Relaxed structures from a DFT study of an interstitial O2 molecule in amorphous In-Ga-Zn oxide (In:Ga:Zn = 1:3:6)

They can include metastable forms and reference structures, such as a clean host or a free molecule. Learned potentials proposed many of the starting structures, and made any amorphous part.

A periodic cell (Ga21In7O86Zn42, net moment 2 μB), relaxed in r2SCAN:
156
Lattice="12.4841 0 0 0 12.4841 0 0 0 12.4841" pbc="T T T"
O 6.907 2.952 0.052
Ga 3.603 7.545 0.089
Zn 1.14 5.164 0.162
O 0.439 10.864 0.332
O 7.398 8.21 0.397
Zn 11.375 3.702 0.513
Zn 6.211 4.688 0.515
O 8.178 9.125 0.537
O 9.676 2.771 0.817
Zn 2.251 11.499 0.773
O 1.556 0.824 1.13
O 2.482 6.21 1.06
O 11.193 0.492 1.165
O 8.1 0.221 1.257
In 10.701 6.947 1.328
O 9.033 5.652 1.371
O 0.194 8.156 1.407
O 4.774 1.26 1.482
O 0.653 3.789 1.52
Zn 6.641 1.712 1.553
O 5.954 10.412 1.56
Zn 3.877 3.018 1.676
O 4.543 7.608 1.687
Ga 9.623 1.208 1.824
O 5.223 4.511 2.168
Ga 0.21 0.353 2.298
O 10.158 8.749 2.265
Zn 1.204 6.834 2.449
Zn 3.902 5.895 2.47
Ga 5.56 8.875 2.487
O 2.791 11.209 2.601
Zn 7.37 11.354 2.614
Zn 8.846 4.254 2.652
Zn 4.271 12.325 2.755
O 7.617 2.616 2.959
O 11.863 6.481 3.141
O 7.115 8.138 3.094
In 12.062 9.239 3.089
Ga 1.188 3.243 3.169
O 3.021 3.2 3.419
O 12.13 11.365 3.356
Ga 8.808 8.842 3.474
O 6.06 12.389 3.511
O 9.748 0.851 3.639
O 0.32 1.679 3.581
O 10.516 3.767 3.584
Zn 6.236 3.846 3.779
O 2.655 6.578 3.841
O 8.652 10.631 3.811
O 4.782 9.34 4.064
Zn 1.754 11.123 4.15
O 7.76 4.928 4.336
Ga 11.534 5.106 4.253
O 1.407 9.136 4.296
Zn 10.339 11.479 4.349
Zn 11.087 2.119 4.394
Zn 7.226 6.715 4.392
Zn 8.154 1.621 4.527
Zn 3.157 8.427 4.482
O 0.759 4.417 4.621
O 8.938 7.571 4.796
O 3.846 0.691 4.881
Ga 3.679 2.543 5.04
O 11.312 8.959 5.052
Ga 5.508 12.465 5.23
Ga 1.888 5.785 5.348
O 5.421 3.085 5.357
Ga 10.465 7.507 5.739
O 7.111 0.644 5.932
O 10.731 5.616 5.878
In 5.794 9.185 5.862
O 1.377 11.599 5.892
Zn 8.845 4.76 5.965
O 8.688 2.809 6.119
Zn 0.543 8.881 6.057
O 11.361 1.7 6.223
O 6.421 7.138 6.154
O 3.311 5.198 6.337
O 0.704 6.867 6.266
O 10.263 11.389 6.322
O 2.432 2.44 6.405
O 3.9 8.21 6.377
O 5.085 11.1 6.389
Zn 2.543 0.389 6.618
Zn 6.742 2.516 6.711
Zn 12.165 11.922 6.761
Zn 0.511 2.378 6.948
Zn 4.709 6.413 6.859
O 7.577 9.65 6.865
In 8.21 11.652 7.035
Ga 9.923 2.069 7.321
Zn 12.133 5.769 7.454
O 10.005 7.919 7.481
In 7.938 7.544 7.639
Zn 10.359 9.799 7.598
O 12.33 9.888 7.629
Zn 2.714 3.981 7.689
O 8.436 5.434 7.811
O 0.739 4.098 7.898
O 3.873 0.511 8.042
O 0.625 0.674 8.012
Zn 3.251 8.878 7.974
O 9.12 0.688 8.196
Ga 4.966 11.527 8.204
O 6.748 2.752 8.575
O 10.52 3.207 8.618
O 5.355 6.037 8.653
O 6.733 11.824 8.672
O 1.777 8.064 8.82
Zn 5.733 4.247 8.886
O 4.29 10.05 9.041
Ga 9.532 4.697 9.072
O 3.791 3.487 9.229
O 11.217 5.667 9.236
Ga 0.556 9.398 9.235
O 9.429 10.444 9.277
Ga 3.724 1.631 9.501
O 7.257 8.264 9.474
Zn 6.935 1.122 9.63
Zn 7.405 10.164 9.576
Ga 0.941 0.088 9.703
Zn 10.029 12.367 9.656
In 12.384 3.893 9.797
O 1.538 10.827 9.861
Zn 2.161 6.917 10.269
In 5.751 7.179 10.401
O 11.738 0.006 10.507
O 5.165 1.113 10.485
O 2.178 1.222 10.47
O 11.946 8.719 10.574
O 1.48 5.15 10.672
Zn 3.182 10.104 10.689
O 9.079 4.334 10.834
Zn 11.35 6.775 10.814
Zn 9.969 9.304 10.861
O 8.517 1.067 10.956
Zn 3.352 4.405 10.979
O 3.911 6.307 11.136
O 6.945 11.006 11.363
O 12.296 2.829 11.489
O 6.707 5.835 11.634
O 2.297 8.51 11.629
O 4.932 8.766 11.633
O 9.787 7.537 11.69
Ga 8.557 2.82 11.764
O 9.869 11.024 11.942
Zn 8.583 5.999 11.963
Ga 8.31 12.006 12.029
Zn 4.301 0.984 12.139
O 3.864 11.391 12.094
Zn 1.467 2.161 12.228
Ga 11.521 11.838 12.217
O 3.291 3.029 12.327
Zn 0.546 9.039 12.251
Ga 5.461 10.41 12.281
O 11.723 5.654 12.434

A periodic cell (Ga21In7O86Zn42, net moment 2 μB), relaxed in HSE06:
156
Lattice="12.4841 0 0 0 12.4841 0 0 0 12.4841" pbc="T T T"
O 6.916 2.966 0.048
Ga 3.607 7.547 0.08
Zn 1.139 5.162 0.165
O 0.438 10.863 0.317
O 7.442 8.285 0.351
Zn 11.376 3.707 0.51
Zn 6.222 4.695 0.522
O 8.214 9.163 0.573
O 9.686 2.748 0.8
Zn 2.245 11.486 0.793
O 1.538 0.812 1.122
O 2.479 6.217 1.054
O 8.099 0.226 1.246
O 11.187 0.471 1.171
In 10.719 6.937 1.334
O 9.069 5.637 1.373
O 0.204 8.167 1.424
O 4.78 1.274 1.479
Zn 6.65 1.726 1.542
O 0.649 3.787 1.522
O 5.957 10.389 1.552
Zn 3.88 3.027 1.669
O 4.524 7.629 1.684
Ga 9.624 1.2 1.814
O 5.216 4.518 2.17
Ga 0.203 0.342 2.295
O 10.178 8.72 2.273
Zn 3.902 5.912 2.455
Zn 1.22 6.847 2.457
Ga 5.57 8.864 2.489
O 2.788 11.234 2.619
Zn 7.356 11.357 2.599
Zn 8.849 4.27 2.683
Zn 4.252 12.372 2.775
O 7.61 2.627 2.962
O 7.127 8.101 3.043
O 11.878 6.47 3.133
In 12.061 9.227 3.1
Ga 1.186 3.233 3.163
O 3.014 3.177 3.416
Ga 8.8 8.829 3.442
O 12.131 11.348 3.35
O 6.052 12.374 3.513
O 9.746 0.854 3.628
O 0.315 1.673 3.565
O 10.519 3.775 3.601
Zn 6.234 3.852 3.784
O 2.668 6.575 3.849
O 8.656 10.615 3.764
O 4.819 9.299 4.082
Zn 1.734 11.101 4.156
O 7.749 4.943 4.344
Ga 11.548 5.108 4.251
O 1.412 9.12 4.3
Zn 10.321 11.474 4.339
Zn 11.091 2.115 4.387
Zn 7.219 6.734 4.409
Zn 8.162 1.63 4.523
Zn 3.17 8.423 4.496
O 0.768 4.416 4.608
O 8.924 7.594 4.791
O 3.866 0.697 4.885
Ga 3.68 2.543 5.037
O 11.322 8.929 5.051
Ga 5.52 12.458 5.229
Ga 1.902 5.771 5.343
O 5.415 3.086 5.357
Ga 10.438 7.506 5.734
O 7.122 0.632 5.924
O 10.732 5.627 5.864
In 5.792 9.195 5.89
O 1.394 11.595 5.901
Zn 8.844 4.758 5.967
O 8.683 2.809 6.124
Zn 0.538 8.832 6.059
O 11.353 1.727 6.219
O 6.423 7.157 6.17
O 3.318 5.197 6.342
O 0.724 6.836 6.275
O 10.26 11.38 6.314
O 2.429 2.435 6.395
O 3.91 8.222 6.399
O 5.085 11.107 6.394
Zn 2.561 0.39 6.606
Zn 6.742 2.502 6.706
Zn 12.183 11.88 6.771
Zn 4.706 6.425 6.882
O 7.57 9.673 6.873
Zn 0.509 2.355 6.964
In 8.216 11.662 7.044
Ga 9.926 2.074 7.32
Zn 12.127 5.739 7.44
O 9.978 7.92 7.468
In 7.929 7.547 7.648
Zn 10.353 9.793 7.59
O 12.326 9.864 7.629
Zn 2.702 3.973 7.677
O 8.444 5.445 7.812
O 0.733 4.08 7.911
O 3.874 0.518 8.048
O 0.606 0.658 8.018
Zn 3.259 8.909 7.987
O 9.145 0.681 8.185
Ga 4.972 11.543 8.205
O 6.722 2.745 8.566
O 10.515 3.217 8.613
O 5.356 6.032 8.67
O 6.734 11.837 8.671
O 1.792 8.076 8.821
Zn 5.701 4.232 8.892
O 4.289 10.082 9.05
Ga 9.53 4.699 9.071
O 3.772 3.481 9.228
O 11.213 5.665 9.235
Ga 0.559 9.392 9.234
O 9.426 10.438 9.273
Ga 3.714 1.63 9.506
O 7.225 8.266 9.454
Zn 6.913 1.131 9.64
Zn 7.401 10.167 9.57
Ga 0.933 0.085 9.704
Zn 10.027 12.358 9.662
In 12.378 3.913 9.799
O 1.527 10.826 9.853
Zn 2.174 6.928 10.271
In 5.757 7.169 10.411
O 11.739 0.015 10.513
O 5.147 1.124 10.497
O 2.174 1.21 10.467
O 11.957 8.713 10.573
O 1.47 5.167 10.668
Zn 3.172 10.119 10.691
O 9.065 4.331 10.825
Zn 11.344 6.776 10.814
Zn 9.989 9.309 10.857
O 8.501 1.071 10.955
Zn 3.327 4.407 10.971
O 3.916 6.305 11.137
O 6.942 11.003 11.367
O 12.301 2.851 11.477
O 2.303 8.514 11.63
O 4.935 8.758 11.625
O 6.717 5.874 11.671
O 9.791 7.543 11.689
Ga 8.562 2.819 11.762
O 9.867 11.043 11.922
Zn 8.601 5.992 11.974
Ga 8.302 12.011 12.021
Zn 4.278 0.97 12.146
O 3.864 11.38 12.107
Zn 1.457 2.154 12.225
Ga 11.523 11.839 12.215
O 3.27 3.038 12.328
Zn 0.551 9.034 12.259
Ga 5.459 10.396 12.279
O 11.725 5.664 12.436

A periodic cell (Ga21In7O86Zn42, charge -1, net moment 1 μB), relaxed in r2SCAN:
156
Lattice="12.4841 0 0 0 12.4841 0 0 0 12.4841" pbc="T T T"
Ga 3.589 7.492 0.006
O 6.891 3.017 0.119
Zn 1.091 5.212 0.093
Zn 11.386 3.603 0.452
Zn 6.277 4.804 0.605
O 1.409 0.557 0.732
O 0.22 10.567 0.67
O 9.689 2.681 0.81
Zn 2.233 11.257 0.875
O 2.446 6.213 1.036
O 0.061 7.913 1.235
O 8.058 0.23 1.265
O 11.248 0.398 1.347
O 8.952 5.555 1.327
In 10.623 6.84 1.283
O 0.711 3.728 1.415
O 6.157 10.169 1.425
O 4.67 1.308 1.457
Zn 6.569 1.699 1.54
O 4.714 7.392 1.48
Zn 3.932 3.141 1.608
O 2.668 9.437 1.767
Ga 9.65 1.127 1.851
O 10.117 8.784 2
O 5.237 4.559 2.221
Ga 0.487 0.248 2.358
Zn 1.117 6.794 2.441
Ga 5.647 8.675 2.356
Zn 3.852 5.93 2.468
Zn 8.868 4.142 2.602
In 12.019 9.439 2.609
Zn 7.258 11.343 2.568
O 7.244 7.93 2.814
O 1.938 9.143 2.85
Zn 3.949 0.215 2.915
O 2.237 11.874 2.887
O 7.548 2.57 2.976
O 11.78 6.303 3.04
Ga 1.238 3.279 3.105
Ga 8.792 8.863 3.22
O 3.069 3.235 3.408
O 5.807 12.215 3.395
O 0.412 1.702 3.476
O 10.514 3.609 3.548
O 12.129 11.335 3.488
O 9.731 0.81 3.676
O 8.613 10.617 3.697
Zn 6.277 3.896 3.797
O 2.581 6.628 3.846
O 4.921 9.1 3.971
Ga 11.498 4.971 4.204
Zn 11.203 1.971 4.343
O 7.878 4.895 4.298
Zn 7.404 6.705 4.292
Zn 10.303 11.434 4.327
Zn 1.538 11.103 4.532
Zn 8.241 1.71 4.554
O 0.77 4.401 4.563
O 9.068 7.698 4.611
Zn 3.207 8.421 4.578
O 11.744 8.78 4.711
O 3.954 0.865 4.933
Ga 3.712 2.751 5.112
Ga 5.545 12.423 5.156
Ga 1.884 5.749 5.342
O 5.468 3.231 5.422
Ga 10.627 7.538 5.47
O 2.145 9.636 5.678
O 7.129 0.621 5.847
O 10.715 5.613 5.78
In 5.875 9.095 5.824
O 1.103 12.342 5.883
Zn 8.857 4.753 5.977
O 6.614 7.047 6.067
O 11.335 1.751 6.21
O 8.666 2.806 6.183
Zn 0.519 8.777 6.22
O 3.347 5.117 6.257
O 0.697 6.785 6.291
O 5.121 11.05 6.298
O 10.219 11.309 6.286
O 4.142 8.037 6.418
Zn 2.707 0.474 6.539
O 2.462 2.5 6.455
Zn 6.732 2.474 6.72
Zn 4.853 6.291 6.809
O 7.624 9.634 6.853
Zn 12.026 12.014 6.92
Zn 0.556 2.229 6.962
In 8.209 11.655 7.008
O 10.136 7.922 7.241
Ga 9.937 2.058 7.349
Zn 12.023 5.714 7.405
Zn 3.03 9.126 7.511
In 8.069 7.531 7.558
Zn 10.327 9.779 7.65
Zn 2.661 4.036 7.717
O 12.277 10.002 7.666
O 0.689 4.071 7.846
O 8.472 5.426 7.809
O 3.956 0.53 7.995
Ga 4.973 11.477 8.12
O 9.186 0.625 8.197
O 0.208 0.789 8.316
O 6.715 2.627 8.594
O 5.423 5.919 8.611
O 6.727 11.78 8.637
O 10.479 3.181 8.671
O 1.767 8.189 8.697
Zn 5.727 4.138 8.894
O 4.115 10.067 8.852
Ga 9.497 4.666 9.105
O 3.774 3.468 9.216
O 11.162 5.656 9.214
Ga 0.536 9.451 9.25
O 9.451 10.42 9.332
O 7.287 8.218 9.378
Ga 3.753 1.611 9.486
Zn 7.441 10.118 9.54
Zn 6.88 1.028 9.696
In 12.366 3.877 9.749
Zn 10.092 12.37 9.694
Ga 0.861 0.118 9.868
O 1.464 10.849 10.017
Zn 2.174 6.951 10.073
In 5.746 7.152 10.294
O 2.236 1.193 10.468
O 11.906 8.687 10.541
O 5.124 1.071 10.557
O 1.44 5.204 10.585
Zn 3.208 10.043 10.588
O 11.695 12.377 10.726
O 8.979 4.309 10.839
Zn 11.299 6.758 10.795
Zn 3.306 4.426 10.937
O 8.475 1.04 10.982
O 3.877 6.307 11.007
Zn 9.944 9.307 10.957
O 6.956 10.97 11.311
O 12.294 2.77 11.408
O 2.29 8.46 11.527
O 4.914 8.749 11.488
O 6.658 5.948 11.685
O 9.723 7.524 11.692
Ga 8.514 2.793 11.8
Zn 8.528 6.009 11.924
Zn 4.099 0.844 12.145
O 9.809 10.949 12.094
Ga 8.286 11.97 12.054
Zn 1.465 2.191 12.223
Zn 0.558 8.911 12.178
Ga 5.488 10.329 12.23
O 3.85 11.272 12.154
O 3.236 3.104 12.316
O 11.64 5.537 12.348
Ga 11.492 11.737 12.42

A periodic cell (Ga21In7O86Zn42, charge -1, net moment 1 μB), relaxed in HSE06:
156
Lattice="12.4841 0 0 0 12.4841 0 0 0 12.4841" pbc="T T T"
O 6.9 3.022 0.112
Zn 1.102 5.188 0.084
Zn 11.391 3.617 0.458
Zn 6.265 4.795 0.6
O 1.392 0.559 0.73
O 0.224 10.565 0.664
O 9.7 2.662 0.797
Zn 2.214 11.263 0.855
O 2.449 6.212 1.027
O 8.058 0.233 1.259
O 8.996 5.545 1.332
In 10.647 6.839 1.281
O 0.077 7.928 1.26
O 11.244 0.378 1.357
O 0.695 3.749 1.44
O 6.154 10.153 1.421
O 4.678 1.31 1.455
Zn 6.582 1.713 1.534
O 4.705 7.404 1.476
Zn 3.918 3.133 1.602
Ga 9.653 1.12 1.843
O 2.702 9.453 1.791
O 10.133 8.772 1.985
O 5.22 4.555 2.216
Ga 0.487 0.243 2.36
Zn 1.123 6.771 2.438
Ga 5.662 8.661 2.356
Zn 3.849 5.944 2.46
Zn 8.867 4.162 2.635
In 12.014 9.435 2.615
Zn 7.251 11.341 2.555
O 7.257 7.909 2.786
O 1.98 9.15 2.832
Zn 3.947 0.21 2.913
O 2.227 11.883 2.883
O 7.541 2.583 2.981
O 11.786 6.295 3.031
Ga 1.229 3.274 3.112
Ga 8.794 8.851 3.183
O 3.056 3.206 3.405
O 5.796 12.19 3.396
O 0.399 1.7 3.468
O 12.121 11.319 3.483
O 10.509 3.62 3.574
O 9.725 0.815 3.667
O 8.621 10.601 3.653
Zn 6.266 3.902 3.799
O 2.589 6.631 3.855
O 4.961 9.063 3.985
Ga 11.507 4.979 4.204
Zn 11.198 1.972 4.343
O 7.857 4.909 4.308
Zn 7.409 6.727 4.309
Zn 10.285 11.432 4.321
Zn 1.521 11.13 4.545
Zn 8.245 1.717 4.551
O 0.775 4.411 4.559
O 9.075 7.709 4.584
Zn 3.229 8.424 4.595
O 11.747 8.763 4.705
O 3.961 0.848 4.935
Ga 3.708 2.724 5.098
Ga 5.55 12.411 5.151
Ga 1.89 5.755 5.345
O 5.451 3.222 5.414
Ga 10.613 7.544 5.466
O 2.143 9.637 5.669
O 7.131 0.611 5.837
O 10.716 5.625 5.77
In 5.886 9.104 5.844
O 1.1 12.356 5.908
Zn 8.86 4.751 5.978
O 6.625 7.07 6.083
O 11.322 1.766 6.21
O 8.66 2.804 6.187
Zn 0.523 8.769 6.211
O 3.34 5.147 6.284
O 0.701 6.777 6.298
O 5.128 11.053 6.303
O 10.203 11.311 6.283
O 2.461 2.501 6.44
O 4.161 8.06 6.436
Zn 2.717 0.479 6.538
Zn 6.726 2.463 6.709
Zn 4.851 6.314 6.84
O 7.623 9.655 6.864
Zn 12.022 11.996 6.929
Zn 0.551 2.202 6.968
In 8.206 11.667 7.014
O 10.108 7.928 7.225
Ga 9.935 2.061 7.353
Zn 12.024 5.691 7.392
Zn 3.03 9.143 7.511
In 8.064 7.53 7.573
Zn 10.314 9.78 7.643
Zn 2.65 4.028 7.703
O 12.265 9.986 7.668
O 8.485 5.436 7.811
O 0.68 4.049 7.853
O 3.953 0.53 8.008
Ga 4.976 11.487 8.12
O 9.193 0.622 8.194
O 0.18 0.775 8.326
O 6.695 2.623 8.579
O 5.445 5.917 8.627
O 6.724 11.786 8.639
O 10.471 3.185 8.671
O 1.773 8.202 8.7
Zn 5.702 4.126 8.902
O 4.109 10.091 8.853
Ga 9.495 4.666 9.106
O 3.761 3.461 9.212
O 11.16 5.651 9.211
Ga 0.532 9.447 9.248
O 9.453 10.417 9.338
O 7.276 8.219 9.371
Ga 3.743 1.609 9.492
Zn 7.445 10.12 9.536
Zn 6.875 1.038 9.692
In 12.36 3.892 9.746
Zn 10.09 12.365 9.7
Ga 0.848 0.111 9.867
O 1.448 10.846 10.015
Zn 2.183 6.965 10.077
In 5.762 7.143 10.305
O 2.222 1.187 10.453
O 11.915 8.683 10.542
O 5.118 1.091 10.56
O 1.435 5.218 10.57
Zn 3.2 10.044 10.582
O 11.693 12.39 10.74
O 8.969 4.308 10.834
Zn 11.294 6.756 10.791
Zn 3.289 4.432 10.92
O 8.465 1.041 10.986
O 3.886 6.307 11
Zn 9.954 9.309 10.969
O 6.958 10.964 11.319
O 12.307 2.807 11.406
O 2.299 8.463 11.537
O 4.923 8.737 11.477
O 6.664 5.97 11.712
O 9.727 7.523 11.691
Ga 8.523 2.792 11.801
Zn 8.537 6.006 11.947
O 9.811 10.96 12.092
Ga 8.285 11.97 12.052
Zn 4.14 0.804 12.153
Zn 1.469 2.175 12.198
Zn 0.558 8.901 12.182
Ga 5.494 10.304 12.226
O 3.861 11.258 12.154
O 3.204 3.136 12.32
O 11.654 5.554 12.349
Ga 11.496 11.737 12.425
Ga 3.598 7.483 12.479

A periodic cell (Ga21In7O86Zn42, charge -2), relaxed in r2SCAN:
156
Lattice="12.4841 0 0 0 12.4841 0 0 0 12.4841" pbc="T T T"
O 6.896 3.026 0.129
Zn 1.051 5.271 0.133
Ga 3.489 7.609 0.103
Zn 11.396 3.569 0.442
Zn 6.271 4.824 0.605
O 1.502 0.511 0.742
O 0.195 10.565 0.687
O 9.687 2.679 0.813
Zn 2.294 11.131 0.972
O 2.433 6.233 1.059
O 12.48 7.864 1.101
O 8.071 0.232 1.269
O 11.278 0.423 1.33
O 8.936 5.567 1.327
In 10.623 6.831 1.278
O 0.728 3.703 1.392
O 6.173 10.175 1.423
O 4.685 1.305 1.474
Zn 6.579 1.705 1.546
O 4.769 7.355 1.459
O 2.611 9.252 1.542
Zn 3.942 3.132 1.619
Ga 9.669 1.122 1.849
O 10.142 8.779 2.032
O 5.251 4.545 2.221
Ga 0.534 0.223 2.345
Ga 5.645 8.672 2.342
Zn 1.178 6.964 2.448
Zn 3.87 5.93 2.465
Zn 8.882 4.147 2.602
In 12.087 9.397 2.584
Zn 7.267 11.338 2.574
O 7.25 7.956 2.834
O 1.863 8.97 2.803
Zn 3.956 0.209 2.923
O 2.26 11.845 2.924
O 7.568 2.571 2.983
O 11.833 6.348 3.033
Ga 1.248 3.282 3.095
Ga 8.811 8.872 3.237
O 3.077 3.234 3.417
O 5.826 12.227 3.402
O 0.432 1.693 3.452
O 10.549 3.647 3.53
O 12.142 11.319 3.473
O 9.754 0.819 3.675
O 8.627 10.629 3.707
Zn 6.292 3.895 3.799
O 2.662 6.596 3.875
O 4.915 9.132 3.947
Ga 11.536 5.014 4.189
Zn 11.229 1.995 4.318
O 7.889 4.905 4.295
Zn 7.402 6.714 4.297
Zn 10.335 11.425 4.319
Zn 3.15 8.498 4.457
Zn 8.258 1.706 4.561
O 0.787 4.395 4.559
O 9.062 7.703 4.63
Zn 1.504 11.101 4.553
O 11.738 8.783 4.734
O 3.968 0.882 4.942
Ga 3.717 2.774 5.132
Ga 5.556 12.436 5.16
Ga 1.927 5.735 5.334
O 5.484 3.231 5.424
Ga 10.617 7.551 5.495
O 2.143 9.644 5.688
O 10.73 5.622 5.777
In 5.845 9.089 5.81
O 7.14 0.628 5.857
O 1.095 12.368 5.906
Zn 8.874 4.765 5.973
O 6.606 7.042 6.072
O 11.335 1.792 6.187
O 8.668 2.818 6.186
Zn 0.539 8.741 6.218
O 3.366 5.071 6.272
O 0.725 6.753 6.285
O 5.115 11.061 6.292
O 10.217 11.304 6.284
O 4.126 8.025 6.385
Zn 2.726 0.468 6.529
O 2.467 2.491 6.473
Zn 6.743 2.485 6.734
Zn 4.838 6.297 6.82
O 7.591 9.634 6.855
Zn 12.031 11.976 6.936
Zn 0.561 2.193 6.966
In 8.21 11.647 7.012
Ga 9.951 2.065 7.343
O 10.103 7.923 7.262
Zn 12.051 5.686 7.4
Zn 3.031 9.111 7.492
In 8.035 7.535 7.579
Zn 2.655 4.024 7.744
Zn 10.325 9.775 7.661
O 12.273 9.986 7.654
O 8.472 5.43 7.81
O 0.69 4.045 7.868
O 3.954 0.531 8.01
Ga 4.969 11.475 8.116
O 9.188 0.633 8.185
O 0.131 0.783 8.332
O 6.693 2.64 8.608
O 5.397 5.94 8.635
O 6.72 11.791 8.639
O 10.478 3.182 8.674
O 1.752 8.158 8.652
O 4.119 10.056 8.839
Zn 5.71 4.158 8.921
Ga 9.505 4.672 9.101
O 11.172 5.657 9.211
Ga 0.55 9.435 9.234
O 3.767 3.48 9.251
O 9.432 10.431 9.327
O 7.242 8.225 9.396
Ga 3.746 1.618 9.501
Zn 7.423 10.121 9.545
Zn 6.852 1.036 9.711
Zn 10.097 12.385 9.681
In 12.368 3.88 9.777
Ga 0.839 0.118 9.866
O 1.469 10.858 9.965
Zn 2.193 6.949 10.067
In 5.692 7.17 10.344
O 2.205 1.209 10.444
O 11.89 8.699 10.508
O 5.106 1.08 10.585
O 1.428 5.207 10.611
Zn 3.211 10.072 10.579
O 11.682 12.345 10.734
O 8.984 4.305 10.834
Zn 11.31 6.769 10.798
Zn 9.947 9.31 10.946
O 8.469 1.046 10.98
Zn 3.295 4.453 10.992
O 3.85 6.335 11.081
O 6.949 10.988 11.309
O 12.287 2.716 11.401
O 2.263 8.472 11.419
O 4.883 8.785 11.52
O 6.665 5.917 11.651
O 9.715 7.523 11.675
Ga 8.512 2.798 11.801
Zn 8.532 6.007 11.91
O 9.79 10.938 12.107
O 3.853 11.296 12.14
Ga 8.283 11.977 12.053
Zn 4.04 0.85 12.17
Zn 1.455 2.168 12.25
Zn 0.578 8.948 12.154
Ga 5.481 10.361 12.239
O 3.243 3.075 12.325
O 11.6 5.485 12.321
Ga 11.473 11.717 12.432

A periodic cell (Ga21In7O86Zn42, charge -2), relaxed in HSE06:
156
Lattice="12.4841 0 0 0 12.4841 0 0 0 12.4841" pbc="T T T"
O 6.903 3.032 0.121
Zn 1.052 5.263 0.139
Ga 3.503 7.593 0.089
Zn 11.4 3.574 0.439
Zn 6.262 4.816 0.602
O 1.49 0.506 0.745
O 0.186 10.564 0.68
O 9.694 2.664 0.799
Zn 2.286 11.127 0.981
O 2.436 6.236 1.054
O 0.001 7.87 1.106
O 8.072 0.236 1.262
O 11.274 0.415 1.333
O 8.975 5.562 1.337
In 10.645 6.827 1.279
O 0.722 3.708 1.403
O 6.169 10.164 1.421
O 4.696 1.304 1.473
Zn 6.591 1.717 1.539
O 4.757 7.374 1.463
Zn 3.934 3.122 1.614
O 2.584 9.255 1.575
Ga 9.671 1.119 1.841
O 10.155 8.765 2.02
O 5.234 4.544 2.217
Ga 0.529 0.22 2.346
Ga 5.657 8.668 2.347
Zn 1.192 6.979 2.45
Zn 3.867 5.943 2.46
Zn 8.883 4.167 2.634
In 12.083 9.397 2.575
Zn 7.264 11.338 2.562
O 7.258 7.941 2.814
O 1.852 8.985 2.809
Zn 3.962 0.209 2.926
O 2.259 11.856 2.923
O 7.561 2.584 2.988
O 11.847 6.345 3.024
Ga 1.241 3.277 3.097
Ga 8.814 8.861 3.205
O 0.42 1.693 3.443
O 3.067 3.206 3.414
O 5.823 12.207 3.408
O 10.55 3.662 3.55
O 12.136 11.308 3.46
O 9.752 0.826 3.665
O 8.638 10.615 3.665
Zn 6.282 3.899 3.801
O 2.672 6.604 3.884
O 4.948 9.107 3.965
Ga 11.549 5.026 4.187
Zn 11.225 2 4.318
O 7.869 4.917 4.306
Zn 7.405 6.734 4.314
Zn 10.323 11.422 4.312
O 0.797 4.406 4.55
Zn 3.168 8.504 4.466
Zn 1.499 11.091 4.543
Zn 8.262 1.71 4.556
O 9.068 7.71 4.606
O 11.737 8.772 4.729
O 3.978 0.866 4.945
Ga 3.714 2.745 5.117
Ga 5.563 12.424 5.159
Ga 1.933 5.742 5.336
O 5.467 3.223 5.417
Ga 10.604 7.557 5.49
O 2.142 9.636 5.689
O 7.144 0.619 5.849
O 10.733 5.633 5.765
In 5.854 9.1 5.83
O 1.1 12.352 5.902
Zn 8.879 4.763 5.973
O 6.616 7.066 6.087
O 11.33 1.811 6.188
O 8.665 2.816 6.187
Zn 0.538 8.731 6.208
O 3.359 5.103 6.299
O 0.727 6.744 6.289
O 5.123 11.065 6.3
O 10.206 11.308 6.281
O 4.149 8.05 6.408
Zn 2.725 0.471 6.523
O 2.462 2.491 6.454
Zn 6.741 2.477 6.723
Zn 4.836 6.321 6.851
O 7.594 9.656 6.861
Zn 12.041 11.952 6.932
Zn 0.553 2.185 6.979
In 8.209 11.66 7.019
O 10.077 7.928 7.246
Ga 9.95 2.067 7.344
Zn 12.05 5.667 7.389
Zn 3.034 9.124 7.499
In 8.032 7.535 7.59
Zn 10.314 9.775 7.649
Zn 2.649 4.016 7.73
O 12.263 9.968 7.656
O 8.486 5.439 7.81
O 0.685 4.032 7.882
O 3.943 0.531 8.017
Ga 4.969 11.487 8.118
O 9.2 0.629 8.18
O 0.138 0.758 8.323
O 6.668 2.634 8.592
O 6.717 11.797 8.639
O 10.475 3.188 8.67
O 5.412 5.936 8.653
O 1.76 8.165 8.659
O 4.112 10.083 8.844
Zn 5.681 4.144 8.929
Ga 9.505 4.673 9.102
O 3.751 3.47 9.248
O 11.17 5.654 9.21
Ga 0.547 9.427 9.231
O 9.434 10.426 9.328
O 7.229 8.225 9.383
Ga 3.734 1.612 9.506
Zn 7.425 10.123 9.541
Zn 6.841 1.044 9.71
Zn 10.093 12.37 9.684
In 12.366 3.903 9.782
Ga 0.833 0.108 9.863
O 1.453 10.85 9.967
Zn 2.204 6.959 10.075
O 2.197 1.195 10.439
In 5.71 7.159 10.353
O 11.899 8.694 10.511
O 5.095 1.087 10.586
O 1.425 5.221 10.609
Zn 3.204 10.079 10.58
O 11.683 12.361 10.738
O 8.972 4.304 10.827
Zn 11.303 6.77 10.797
O 8.454 1.05 10.982
Zn 3.276 4.45 10.983
Zn 9.959 9.313 10.958
O 3.861 6.329 11.078
O 6.952 10.98 11.316
O 12.297 2.742 11.392
O 2.278 8.474 11.432
O 4.898 8.769 11.511
O 6.674 5.943 11.681
O 9.716 7.524 11.672
Ga 8.518 2.799 11.801
Zn 8.542 6.004 11.933
Ga 8.278 11.98 12.049
O 9.793 10.957 12.095
O 3.863 11.279 12.149
Zn 4.056 0.827 12.176
Zn 1.453 2.155 12.24
Zn 0.587 8.947 12.158
Ga 5.486 10.339 12.236
O 3.227 3.082 12.324
O 11.605 5.493 12.321
Ga 11.477 11.726 12.43
